Relaxed structures from a DFT study of these cases:
- an O vacancy with 2 N in place of 2 O beside it near the interface of amorphous HfO2 on amorphous InGa3Zn2O8
- an O vacancy near the interface of amorphous HfO2 on amorphous InGa3Zn2O8

They can include metastable forms and reference structures, such as a clean host or a free molecule. Learned potentials proposed many of the starting structures, and made any amorphous part.

A periodic cell (Ga30Hf40In10N2O157Zn20, charge +2, net moment 2 μB), relaxed in r2SCAN:
259
Lattice="11 0 0 0 11 0 0 0 25.96" pbc="T T T"
O 6.324 8.377 0.004
Ga 0.89 4.815 0.226
O 0.658 1.313 0.35
Ga 1.836 9.336 0.542
O 4.538 5.723 0.742
O 4.269 10.98 0.662
O 0.537 8.054 0.842
O 3.473 8.445 0.91
Zn 4.792 1.87 0.998
O 10.307 5.807 0.956
In 9.739 2.444 1.069
O 7.723 9.945 1.328
Zn 7.308 0.839 1.712
O 1.862 5.507 1.695
O 7.195 5.849 1.719
Zn 7.096 7.959 1.785
In 9.821 9.79 1.799
O 1.084 10.362 1.917
Ga 1.432 1.294 2.093
O 6.246 2.617 2.137
Zn 5.729 4.564 2.087
Ga 4.51 9.77 2.096
O 3.186 2.027 2.183
O 0.623 3.05 2.329
Ga 0.533 6.771 2.281
O 9.044 7.753 2.319
O 9.375 0.849 2.415
Ga 8.909 5.607 2.538
In 3.491 6.767 2.459
O 8.931 3.717 2.565
Zn 2.666 3.837 2.701
O 5.251 8.073 2.859
O 5.776 0.057 2.95
O 1.737 7.854 3.163
O 4.263 4.907 3.387
O 3.373 10.154 3.504
Zn 7.562 2.868 3.62
O 10.604 5.806 3.568
Zn 4.061 1.009 3.712
Ga 1.524 9.665 3.709
Ga 0.185 4.072 3.837
O 10.324 9.634 3.945
O 1.189 0.766 4.016
O 8.181 6.047 4.303
In 10.09 0.809 4.421
Ga 6.753 10.656 4.433
In 9.062 7.956 4.462
O 1.908 4.269 4.569
Ga 5.468 7.884 4.711
O 7.11 8.9 4.699
O 8.011 1.016 4.84
O 3.485 6.918 4.885
O 10.3 2.967 5.003
O 6.63 3.553 5.123
Ga 3.466 5.073 5.146
O 3.675 1.969 5.284
Ga 7.218 5.198 5.569
O 1.631 9.342 5.581
O 5.897 6.448 5.739
O 5.85 0.297 5.912
In 1.874 1.24 5.974
Ga 2.777 8.062 6.113
Zn 5.051 2.928 6.157
O 4.587 8.717 6.344
O 10.816 0.306 6.423
O 9.712 7.924 6.433
Zn 0.019 9.304 6.643
Ga 7.432 1.232 6.654
Ga 10.47 3.458 6.757
O 4.072 4.567 6.832
Ga 4.696 10.444 7.027
O 0.996 2.586 7.347
O 7.901 5.236 7.318
O 10.509 5.186 7.317
O 2.994 0.033 7.407
O 9.053 2.378 7.415
Zn 5.602 7.234 7.431
O 6.301 2.375 7.573
Ga 9.064 6.68 7.611
O 2.079 7.498 7.732
O 8.256 10.844 7.664
Ga 9.928 0.706 7.986
Zn 0.933 5.988 8.16
O 7.348 7.701 8.221
O 0.365 9.838 8.604
O 5.7 10.46 8.566
In 7.754 3.592 8.686
Ga 4.268 4.694 8.728
Ga 7.317 9.49 8.691
Zn 2.027 2.635 8.884
Ga 2.154 10.342 8.923
O 4.55 6.638 8.961
Zn 5.418 1.479 9.11
O 3.911 2.917 9.125
O 10.149 7.075 9.177
Ga 2.8 7.425 9.515
O 2.312 5.524 9.576
O 6.059 4.59 9.66
O 3.423 9.197 9.668
O 9.936 1.129 9.77
O 1.964 0.805 9.952
O 7.232 1.933 10.021
Ga 10.63 8.845 9.996
O 8.728 9.651 10.012
O 8.945 4.243 10.328
In 6.313 6.649 10.264
Ga 8.349 0.576 10.531
O 6.316 8.861 10.51
Ga 9.563 5.958 10.603
O 1.491 3.131 10.724
O 1.26 7.957 10.672
O 4.813 0.758 10.816
Ga 4.792 9.924 10.778
Zn 0.44 1.332 10.98
O 8.192 7.015 11.122
Zn 6.094 3.27 11.225
Ga 1.618 4.87 11.252
In 3.231 1.942 11.384
Ga 7.881 8.881 11.629
O 10.942 5.504 11.676
O 10.63 9.556 11.828
O 4.298 3.65 11.861
O 5.273 6.556 12.049
In 9.121 3.195 12.197
O 7.82 10.887 12.158
Ga 0.838 8.256 12.487
O 10.39 1.521 12.566
O 2.428 5.953 12.572
O 4.58 9.591 12.566
N 7.142 2.533 12.657
Ga 4.176 5.251 12.682
O 2.264 0.896 12.916
Zn 9.697 10.725 13.084
Zn 5.662 8.107 13.226
O 1.043 3.682 13.322
O 7.578 8.416 13.357
O 10.59 7.372 13.531
Zn 3.163 10.279 13.605
O 9.286 4.532 13.719
Hf 0.137 5.418 13.825
O 2.071 8.527 13.843
Hf 6.883 0.909 14.09
Hf 1.032 1.924 14.169
Zn 8.891 7.513 14.458
N 4.395 5.216 14.569
O 8.553 10.929 14.69
Hf 3.126 7.03 14.81
O 5.085 1.828 14.862
O 4.95 7.86 15.009
O 0.322 0.004 15.14
O 10.255 2.394 15.203
O 1.623 5.73 15.248
O 7.566 2.457 15.25
Hf 5.742 3.738 15.347
O 5.945 10.48 15.321
O 2.996 10.478 15.53
O 2.222 2.419 15.664
O 7.166 5.089 15.721
O 10.096 5.747 15.675
Hf 9.024 4.005 15.788
Hf 9.654 0.743 16.107
O 8.024 7.881 16.123
Hf 4.496 0.524 16.39
Hf 6.201 8.752 16.44
Hf 1.289 9.573 16.35
O 2.599 7.761 16.621
O 10.925 7.99 16.727
Hf 0.661 6.093 17.031
O 0.053 3.896 17.105
O 5.277 3.912 17.19
Hf 1.896 3.025 17.469
O 10.297 10.298 17.462
O 5.488 7.207 17.637
O 6.002 1.155 17.681
O 8.437 4.23 17.711
O 4.818 9.768 17.695
Hf 9.144 8.422 17.794
O 9.393 1.728 17.879
Hf 6.827 5.593 17.851
O 7.51 9.682 17.907
O 3.513 1.764 17.965
O 2.248 4.967 17.987
O 2.124 10.072 18.004
Hf 3.633 8.095 18.458
O 0.972 1.616 18.593
O 8.227 6.808 18.687
Hf 5.316 2.752 18.907
Hf 10.026 3.573 18.892
O 10.744 5.728 18.875
O 1.667 7.559 19.074
Hf 10.198 0.385 19.241
Hf 6.561 10.98 19.309
Hf 2.731 0.42 19.461
O 6.121 4.692 19.485
O 10.131 8.413 19.582
O 3.845 6.449 19.693
O 7.002 2.049 19.856
Hf 1.791 5.65 19.937
O 4.709 0.912 20.051
O 3.402 9.432 20.093
O 8.477 10.773 20.14
O 0.826 3.826 20.174
O 8.88 4.485 20.267
O 0.827 10.738 20.291
O 9.909 2.046 20.448
O 4.184 3.412 20.466
Hf 9.473 6.45 20.465
Hf 0.928 8.733 20.614
O 6.217 9.745 20.955
O 2.396 1.596 21.156
Hf 4.746 5.306 21.204
Hf 7.632 3.266 21.342
O 0.405 6.728 21.297
O 8.082 7.654 21.324
Hf 0.585 2.3 21.532
O 2.665 5.549 21.755
Hf 8.173 9.597 21.843
Hf 4.436 9.023 21.892
O 6.642 4.886 22.022
O 5.327 7.157 22.03
O 10.314 9.404 21.989
Hf 4.235 2.006 22.068
O 2.335 8.386 22.135
O 6.245 2.13 22.526
O 9.144 5.673 22.457
O 4.249 10.945 22.533
O 4.263 3.97 22.93
O 8.721 2.809 22.968
Hf 7.264 6.656 22.962
O 0.489 3.498 23.097
Hf 1.669 6.721 23.112
O 0.454 0.933 23.217
O 7.245 8.686 23.505
O 8.723 10.742 23.505
Hf 10.725 10.139 23.788
Hf 9.664 4.388 23.907
O 3.192 1.702 24.026
O 0.383 8.177 23.992
O 4.308 8.903 24.026
Hf 7.12 2.181 24.431
O 3.142 6.343 24.418
O 0.344 5.765 24.529
O 5.832 5.947 24.485
Hf 3.936 10.838 24.568
O 6.084 0.289 24.696
Hf 1.286 2.182 24.654
O 8.529 6.505 24.725
Hf 4.169 4.469 24.823
O 1.921 10.261 24.928
O 8.065 3.888 25.119
Hf 7.529 9.956 25.161
O 5.445 2.981 25.414
Hf 10.225 7.328 25.408
Hf 4.674 7.441 25.372
O 10.704 3.475 25.514
O 2.353 3.808 25.488
O 9.637 9.391 25.514
Zn 7.23 5.459 25.827
O 8.229 1.236 25.878

A periodic cell (Ga30Hf40In10N2O157Zn20, charge +2), relaxed in r2SCAN:
259
Lattice="11 0 0 0 11 0 0 0 25.96" pbc="T T T"
Ga 0.871 4.801 0.235
O 0.63 1.314 0.344
Ga 1.824 9.323 0.537
O 4.515 5.723 0.747
O 4.29 10.994 0.681
O 0.586 7.989 0.8
O 3.476 8.456 0.914
Zn 4.76 1.893 1.001
O 10.277 5.79 0.967
In 9.682 2.458 1.056
O 7.661 9.948 1.339
Zn 7.252 0.843 1.725
O 1.843 5.51 1.705
O 7.19 5.86 1.705
Zn 7.087 7.958 1.788
In 9.773 9.822 1.79
O 1.037 10.359 1.892
Ga 1.398 1.313 2.079
O 6.201 2.645 2.147
Zn 5.698 4.598 2.071
Ga 4.511 9.795 2.115
O 3.158 2.045 2.206
O 0.587 3.065 2.323
Ga 0.501 6.77 2.279
O 9.057 7.774 2.301
O 9.31 0.867 2.425
In 3.461 6.814 2.446
Ga 8.891 5.595 2.537
O 8.89 3.708 2.586
Zn 2.659 3.87 2.694
O 5.25 8.106 2.866
O 5.753 0.094 3.043
O 1.682 7.86 3.19
O 4.242 4.979 3.39
O 3.323 10.163 3.479
Zn 7.497 2.896 3.634
O 10.578 5.804 3.576
Zn 3.994 1.018 3.733
Ga 1.463 9.682 3.682
Ga 0.192 4.081 3.844
O 10.323 9.654 3.925
O 1.15 0.79 4.001
O 8.144 6.082 4.284
In 10.057 0.84 4.407
In 9.073 7.972 4.443
Ga 6.758 10.707 4.515
O 1.914 4.292 4.568
Ga 5.483 7.935 4.714
O 7.129 8.938 4.712
O 8.017 1.056 4.943
O 3.469 7.025 4.905
O 10.325 2.977 5.027
O 6.56 3.588 5.13
Ga 3.437 5.177 5.127
O 3.647 1.819 5.411
Ga 7.191 5.226 5.559
O 1.651 9.513 5.593
O 5.87 6.48 5.734
In 1.821 1.049 6.013
O 5.958 0.282 6.075
Ga 2.806 8.215 6.114
Zn 4.981 2.953 6.171
O 10.678 0.254 6.404
O 9.761 7.941 6.408
O 4.614 8.811 6.361
Zn 0.032 9.326 6.694
Ga 7.475 1.305 6.781
Ga 10.434 3.512 6.761
O 4.015 4.618 6.787
Ga 4.721 10.509 7.132
O 10.6 5.232 7.232
O 7.965 5.255 7.268
Zn 5.604 7.271 7.423
O 3.008 0.031 7.527
O 0.744 2.315 7.517
O 9.012 2.469 7.465
O 6.26 2.445 7.606
Ga 9.057 6.725 7.579
O 2.077 7.702 7.744
Ga 10.166 0.976 8.025
O 8.215 0.074 8.086
Zn 0.945 6.149 8.073
O 7.365 7.767 8.123
O 0.435 9.908 8.628
In 7.641 3.7 8.741
Ga 4.184 4.774 8.67
Ga 7.293 9.483 8.733
O 5.649 10.533 8.737
O 4.514 6.812 8.937
Zn 1.896 2.617 8.983
Zn 5.301 1.702 9.144
O 3.781 2.994 9.063
O 10.137 7.051 9.144
Ga 2.205 10.374 9.054
O 5.947 4.746 9.448
O 2.346 5.61 9.426
Ga 2.84 7.536 9.517
O 10.036 1.171 9.848
Ga 10.654 8.826 9.927
O 3.436 9.3 9.954
O 8.837 9.494 9.985
O 1.979 0.835 10.084
O 7.232 2.053 10.131
Ga 8.342 0.565 10.199
O 8.94 4.238 10.316
In 6.211 6.63 10.299
O 6.325 8.869 10.496
Ga 9.513 5.951 10.595
O 1.251 7.974 10.614
O 1.495 3.253 10.773
Ga 4.941 10.115 10.785
O 4.824 0.982 10.932
Ga 1.615 5.019 11.066
O 8.115 6.97 11.13
Zn 0.438 0.686 11.192
In 3.099 2.097 11.515
Ga 7.915 8.847 11.545
O 10.974 5.64 11.586
Zn 6.084 2.59 11.672
O 10.808 9.772 11.786
O 4.489 3.599 11.949
O 7.801 10.873 11.89
In 9.14 3.065 12.113
O 5.149 6.678 12.058
Ga 0.931 8.363 12.445
O 2.417 5.905 12.457
O 10.425 1.477 12.626
Ga 4.161 5.233 12.71
O 5.052 10.048 12.75
O 2.223 0.903 12.999
Zn 9.524 10.788 13.042
N 7.341 2.26 13.142
Zn 5.739 8.062 13.282
O 7.625 8.608 13.326
O 0.958 3.67 13.45
O 9.302 4.609 13.464
O 10.64 7.524 13.471
O 2.343 8.528 13.608
Hf 0.162 5.474 13.702
Zn 3.248 10.325 13.654
Hf 6.539 0.298 13.766
Hf 0.924 1.916 14.255
O 7.245 3.137 14.301
Zn 8.998 7.703 14.45
N 4.26 5.223 14.55
O 8.386 10.985 14.641
O 5.143 1.668 14.799
Hf 3.219 7.006 14.817
O 4.999 7.959 15.025
O 0.265 0.007 15.212
O 9.957 2.375 15.2
Hf 5.459 3.808 15.238
O 1.548 5.891 15.16
Hf 8.793 4.136 15.47
O 10.045 5.712 15.544
O 5.956 10.387 15.453
O 2.987 10.457 15.574
O 2.188 2.363 15.717
O 6.979 5.12 15.737
Hf 9.558 0.653 16.104
O 8.063 7.936 16.074
Hf 4.52 0.512 16.421
Hf 1.286 9.553 16.424
Hf 6.207 8.677 16.549
O 2.64 7.791 16.625
O 10.929 7.937 16.718
Hf 0.619 5.993 16.958
O 0.125 3.861 17.079
O 5.205 3.82 17.178
Hf 1.92 3.003 17.524
O 8.438 4.149 17.515
O 10.287 10.24 17.49
O 6.029 1.12 17.694
O 5.464 7.126 17.658
Hf 6.799 5.497 17.83
Hf 9.168 8.368 17.804
O 4.836 9.735 17.792
O 9.35 1.637 17.877
O 2.241 4.994 17.946
O 3.514 1.688 17.992
O 7.534 9.632 17.963
O 2.115 10.034 18.06
Hf 3.612 8.07 18.479
O 0.955 1.584 18.61
O 8.204 6.748 18.631
Hf 9.973 3.519 18.758
O 10.718 5.721 18.831
Hf 5.306 2.713 18.908
O 1.659 7.565 19.112
Hf 10.179 0.349 19.262
Hf 6.551 10.94 19.337
Hf 2.725 0.384 19.503
O 6.097 4.625 19.476
O 10.106 8.372 19.602
O 3.823 6.412 19.696
O 6.996 2.014 19.872
Hf 1.763 5.641 19.909
O 4.705 0.884 20.084
O 0.816 3.806 20.109
O 8.824 4.442 20.137
O 3.388 9.41 20.135
O 8.463 10.751 20.18
O 0.81 10.706 20.312
O 9.88 2.042 20.428
Hf 9.45 6.388 20.422
O 4.144 3.38 20.454
Hf 0.903 8.705 20.643
O 6.205 9.708 20.987
O 2.371 1.578 21.173
Hf 4.713 5.265 21.191
Hf 7.653 3.243 21.328
O 0.37 6.688 21.295
O 8.077 7.609 21.316
Hf 0.564 2.322 21.495
O 2.629 5.515 21.742
Hf 4.421 8.995 21.91
Hf 8.165 9.552 21.854
O 6.614 4.847 21.999
O 5.307 7.122 22.034
O 10.294 9.385 22.003
Hf 4.225 1.983 22.064
O 2.313 8.351 22.16
O 9.104 5.56 22.381
O 6.231 2.118 22.522
O 4.22 10.925 22.545
O 4.237 3.949 22.923
Hf 7.243 6.607 22.928
O 8.697 2.782 22.991
O 0.466 3.496 23.082
Hf 1.643 6.68 23.105
O 0.426 0.925 23.211
O 7.251 8.634 23.517
O 8.705 10.711 23.522
Hf 10.706 10.133 23.791
Hf 9.634 4.382 23.915
O 3.176 1.692 24.039
O 0.348 8.158 23.99
O 4.3 8.893 24.042
Hf 7.103 2.16 24.424
O 3.134 6.324 24.407
O 0.326 5.748 24.538
O 5.823 5.916 24.485
Hf 1.26 2.173 24.636
Hf 3.923 10.833 24.574
O 6.069 0.266 24.68
O 8.557 6.414 24.665
Hf 4.147 4.45 24.81
O 1.911 10.255 24.932
O 8.059 3.846 25.159
Hf 7.503 9.934 25.16
O 5.425 2.969 25.41
Hf 10.208 7.318 25.411
Hf 4.669 7.42 25.366
O 10.687 3.464 25.511
O 2.334 3.797 25.496
O 9.619 9.374 25.544
Zn 7.226 5.442 25.816
O 8.193 1.211 25.892
O 6.332 8.334 25.955

A periodic cell (Ga30Hf40In10N2O157Zn20, charge +4, net moment 2 μB), relaxed in r2SCAN:
259
Lattice="11 0 0 0 11 0 0 0 25.96" pbc="T T T"
Ga 0.879 4.83 0.219
O 0.642 1.318 0.318
Ga 1.849 9.332 0.531
O 4.531 5.733 0.723
O 4.331 10.983 0.659
O 0.646 7.963 0.77
O 10.285 5.807 0.944
O 3.498 8.46 0.915
Zn 4.789 1.891 0.984
In 9.718 2.445 1.057
O 7.693 9.956 1.343
O 1.858 5.497 1.703
O 7.217 5.878 1.674
Zn 7.285 0.847 1.756
Zn 7.115 7.968 1.78
In 9.794 9.839 1.822
O 1.041 10.35 1.89
Zn 5.749 4.58 2.041
Ga 1.414 1.3 2.068
Ga 4.543 9.772 2.102
O 3.17 2.03 2.157
O 6.216 2.62 2.179
O 0.598 3.043 2.33
Ga 0.53 6.772 2.279
O 9.1 7.793 2.294
O 9.346 0.871 2.453
O 8.883 3.703 2.544
Ga 8.917 5.58 2.504
In 3.492 6.775 2.453
Zn 2.672 3.845 2.677
O 5.278 8.07 2.857
O 5.8 0.052 3.039
O 1.72 7.853 3.19
O 4.297 4.895 3.368
O 3.358 10.174 3.456
Zn 7.552 2.868 3.649
O 10.593 5.79 3.559
Zn 4.081 1.026 3.666
Ga 1.516 9.681 3.686
Ga 0.207 4.066 3.852
O 1.193 0.773 4.006
O 10.354 9.646 3.981
O 8.143 6.061 4.242
In 9.094 7.943 4.436
In 10.109 0.815 4.455
Ga 6.766 10.645 4.53
O 1.936 4.279 4.557
Ga 5.532 7.834 4.697
O 7.141 8.879 4.731
O 3.552 6.911 4.851
O 8.063 0.946 4.969
O 10.256 2.971 4.992
Ga 3.526 5.043 5.124
O 3.763 1.927 5.286
O 6.736 3.476 5.26
Ga 7.262 5.186 5.549
O 1.71 9.431 5.582
O 5.924 6.408 5.765
In 1.962 1.169 5.948
Ga 2.847 8.107 6.027
O 5.948 0.263 6.088
Zn 5.138 2.842 6.205
O 9.785 7.904 6.399
O 4.653 8.702 6.366
O 10.846 0.304 6.499
Zn 0.056 9.313 6.594
Ga 7.545 1.132 6.8
Ga 10.478 3.381 6.754
O 4.114 4.484 6.81
O 1.093 2.613 7.227
O 10.587 5.142 7.245
Ga 4.809 10.365 7.172
O 8.014 5.242 7.26
O 3.117 0.051 7.445
Zn 5.702 7.251 7.439
O 9.094 2.311 7.525
Ga 9.203 6.638 7.567
O 2.135 7.468 7.618
O 6.413 2.256 7.81
Zn 1.159 5.832 7.843
O 8.341 10.74 7.859
Ga 9.999 0.616 8.119
O 7.437 7.651 8.319
O 0.448 9.782 8.624
In 7.771 3.68 8.658
Ga 4.261 4.635 8.695
O 5.783 10.355 8.764
Zn 1.841 2.453 8.898
Ga 7.471 9.416 8.908
Ga 2.232 10.306 8.881
O 4.591 6.669 8.954
Zn 5.318 1.545 9.185
O 3.779 2.85 9.163
O 10.197 7.044 9.164
O 6.048 4.587 9.445
O 2.417 5.445 9.353
Ga 2.869 7.411 9.375
O 3.498 9.175 9.619
O 10.074 1.034 9.889
O 2.046 0.722 9.991
Ga 10.803 8.701 9.998
O 9.213 4.134 10.098
In 6.361 6.536 10.175
O 8.983 9.415 10.298
Ga 9.726 5.848 10.492
O 1.16 3.06 10.605
O 1.405 7.846 10.608
O 6.459 8.714 10.618
Ga 4.928 9.909 10.674
O 4.907 0.777 10.867
Ga 1.84 4.737 10.99
Ga 8.964 0.332 11.152
O 7.654 2.017 11.236
O 8.244 6.641 11.239
In 3.286 2.012 11.279
Zn 0.782 0.408 11.383
O 0.2 5.434 11.52
O 3.495 4.083 11.59
In 10.28 3.138 11.681
Ga 7.964 8.634 11.794
O 0.117 9.609 11.929
O 5.634 6.279 12.169
N 7.05 2.082 12.329
O 10.193 1.137 12.449
O 7.814 10.515 12.355
Ga 1.217 8.045 12.505
O 4.572 9.46 12.452
Ga 4.152 5.313 12.727
O 2.274 0.902 12.803
O 2.435 6.398 12.789
Zn 7.617 5.788 13.056
O 0.969 3.51 13.221
Zn 5.634 8.048 13.243
O 9.393 4.404 13.266
O 10.652 7.354 13.342
O 7.662 7.84 13.446
Zn 10.175 10.304 13.528
Zn 3.268 10.25 13.577
Hf 0.232 5.408 13.691
Hf 7.046 0.591 14.123
O 2.052 8.651 14.101
Hf 1.241 1.879 14.335
N 4.231 5.105 14.539
O 7.182 4.644 14.62
O 5.258 1.778 14.797
Hf 3.147 6.887 14.844
Zn 9.247 7.545 14.809
O 8.68 10.505 14.798
O 4.908 7.901 15.007
O 0.319 10.993 15.061
O 10.433 2.41 15.159
Hf 5.5 3.765 15.222
O 1.531 5.683 15.229
O 7.943 1.962 15.286
O 5.973 10.39 15.283
Hf 8.957 3.907 15.414
O 10.022 5.685 15.407
O 2.954 10.769 15.424
O 2.36 2.644 15.687
Hf 9.574 0.828 16.068
Hf 1.396 9.53 16.192
O 7.953 7.709 16.258
Hf 4.577 0.532 16.394
O 10.782 8.033 16.523
Hf 6.159 8.67 16.48
O 2.509 7.721 16.63
Hf 0.588 6.119 16.969
O 0.088 3.984 17.061
O 5.513 4.029 17.145
O 8.345 4.411 17.272
Hf 1.902 3.142 17.534
O 10.148 10.381 17.47
O 4.725 9.749 17.56
O 6.024 1.17 17.692
O 5.423 7.165 17.653
O 9.374 1.848 17.833
Hf 9.091 8.53 17.833
O 3.547 1.834 17.917
O 7.41 9.69 17.937
O 2.122 10.101 17.886
O 2.217 5.106 17.958
Hf 6.822 5.663 18.027
O 0.986 1.64 18.524
Hf 3.544 8.128 18.464
Hf 9.936 3.673 18.75
O 10.648 5.816 18.788
O 8.139 6.944 18.803
Hf 5.321 2.812 18.883
O 1.591 7.646 19.075
Hf 10.195 0.494 19.203
Hf 6.591 0.062 19.375
Hf 2.719 0.449 19.399
O 6.002 4.797 19.537
O 10.088 8.45 19.583
O 3.759 6.518 19.727
O 6.995 2.158 19.855
Hf 1.734 5.741 19.926
O 4.713 0.952 20.022
O 0.778 3.882 20.02
O 8.647 4.572 19.963
O 3.411 9.495 20.049
O 0.813 10.774 20.213
O 8.5 10.847 20.158
O 9.879 2.188 20.397
O 4.154 3.436 20.428
Hf 9.426 6.464 20.43
Hf 0.852 8.792 20.647
O 6.238 9.79 20.979
O 2.375 1.642 21.09
Hf 4.673 5.324 21.231
O 0.348 6.754 21.288
Hf 7.682 3.349 21.382
O 8.152 7.685 21.404
Hf 0.578 2.386 21.484
O 2.587 5.54 21.744
Hf 4.414 9.053 21.877
Hf 8.181 9.64 21.883
Hf 4.228 2.027 22.04
O 6.575 4.9 22.026
O 5.321 7.188 22.011
O 10.324 9.477 21.997
O 2.323 8.402 22.098
O 9.056 5.449 22.283
O 6.244 2.182 22.491
O 4.224 10.971 22.51
O 4.221 3.988 22.915
Hf 7.231 6.658 22.934
O 8.715 2.786 23.007
O 0.488 3.544 23.059
Hf 1.653 6.741 23.114
O 0.456 0.972 23.167
O 7.262 8.699 23.524
O 8.738 10.767 23.541
Hf 10.743 10.188 23.813
Hf 9.637 4.418 23.924
O 3.187 1.72 24.01
O 0.354 8.202 23.97
O 4.307 8.928 24.008
Hf 7.116 2.18 24.422
O 3.146 6.368 24.389
O 0.333 5.784 24.514
O 5.833 5.968 24.473
O 6.082 0.299 24.646
Hf 1.276 2.207 24.623
O 8.601 6.418 24.596
Hf 3.944 10.866 24.558
Hf 4.157 4.483 24.821
O 1.923 10.275 24.923
O 8.059 3.875 25.145
Hf 7.523 9.981 25.179
O 5.435 2.996 25.407
Hf 10.224 7.358 25.41
Hf 4.677 7.467 25.363
O 10.699 3.481 25.496
O 2.341 3.83 25.472
O 9.649 9.402 25.55
Zn 7.239 5.479 25.788
O 8.194 1.227 25.898
O 6.345 8.37 25.95
